Relaxed surfaces of Sc2SbTe (R-3m)

Miller indices refer to the conventional cell with roughly a = 4.2 Å, c = 20.6 Å. A slab's termination, or an adsorbate's site, needn't be the most stable one. Unless it was free, the lattice is the bulk crystal's, which may come from another functional.

A (10-14) slab (3 Sb, 6 Sc and 3 Te atoms), relaxed in RPBE:
12
Lattice="4.2065 0 0 0 8.4401 0 0 0 20.9672" pbc="T T F"
Sb 2.103 6.338 7.307
Te 2.103 2.13 7.373
Sc 0 4.332 7.676
Sc 0 8.361 7.693
Sc 2.103 6.398 10.433
Sb 0 0 10.484
Sc 2.103 2.042 10.534
Te 0 4.22 10.484
Sc 0 0.079 13.274
Sc 0 4.108 13.291
Te 2.103 6.31 13.594
Sb 2.103 2.102 13.66

A (10-14) slab with N added as an adsorbate (1 N, 6 Sb, 12 Sc and 6 Te atoms), relaxed in RPBE with the first 16 atoms held:
25
Lattice="8.413 0 0 0 8.4401 0 0 0 20.9672" pbc="T T F"
Te 2.103 2.13 6.123
Te 6.31 2.13 6.123
Sb 2.103 6.338 6.057
Sb 6.31 6.338 6.057
Sc 0 4.332 6.426
Sc 4.207 4.332 6.426
Sc 0 8.361 6.443
Sc 4.207 8.361 6.443
Sb 0 0 9.234
Sb 4.207 0 9.234
Te 0 4.22 9.234
Te 4.207 4.22 9.234
Sc 2.103 6.398 9.183
Sc 6.31 6.398 9.183
Sc 2.103 2.042 9.284
Sc 6.31 2.042 9.284
Sc 0.301 8.434 12.011
Sc 3.905 8.434 12.011
Sc 4.608 4.037 12.207
Sc 8.012 4.037 12.207
Te 6.31 6.565 12.185
Te 2.103 6.142 12.34
Sb 6.31 1.601 12.359
Sb 2.103 2.227 12.405
N 6.31 3.61 13.127

A (10-14) slab with N added as an adsorbate (1 N, 6 Sb, 12 Sc and 6 Te atoms), relaxed in RPBE with the first 16 atoms held:
25
Lattice="8.413 0 0 0 8.4401 0 0 0 20.9672" pbc="T T F"
Te 2.103 2.13 6.123
Te 6.31 2.13 6.123
Sb 2.103 6.338 6.057
Sb 6.31 6.338 6.057
Sc 0 4.332 6.426
Sc 4.207 4.332 6.426
Sc 0 8.361 6.443
Sc 4.207 8.361 6.443
Sb 0 0 9.234
Sb 4.207 0 9.234
Te 0 4.22 9.234
Te 4.207 4.22 9.234
Sc 2.103 6.398 9.183
Sc 6.31 6.398 9.183
Sc 2.103 2.042 9.284
Sc 6.31 2.042 9.284
Sc 4.207 4.384 12.034
Sc 4.207 8.246 12.017
Sc 0 0.343 12.134
Sc 0 3.824 12.162
Sb 2.438 2.101 12.351
Sb 5.975 2.101 12.351
Te 1.993 6.31 12.363
Te 6.42 6.31 12.363
N 0 2.086 13.054

A (10-14) slab (6 Sb, 12 Sc and 6 Te atoms), relaxed in RPBE with the first 16 atoms held:
24
Lattice="8.413 0 0 0 8.4401 0 0 0 20.9672" pbc="T T F"
Te 2.103 2.13 6.123
Te 6.31 2.13 6.123
Sb 2.103 6.338 6.057
Sb 6.31 6.338 6.057
Sc 0 4.332 6.426
Sc 4.207 4.332 6.426
Sc 0 8.361 6.443
Sc 4.207 8.361 6.443
Sb 0 0 9.234
Sb 4.207 0 9.234
Te 0 4.22 9.234
Te 4.207 4.22 9.234
Sc 2.103 6.398 9.183
Sc 6.31 6.398 9.183
Sc 2.103 2.042 9.284
Sc 6.31 2.042 9.284
Sc -0.001 0.084 12.024
Sc 4.207 0.084 12.024
Sc 0 4.107 12.04
Sc 4.207 4.107 12.04
Te 2.103 6.312 12.348
Te 6.31 6.311 12.347
Sb 2.103 2.104 12.416
Sb 6.31 2.105 12.417
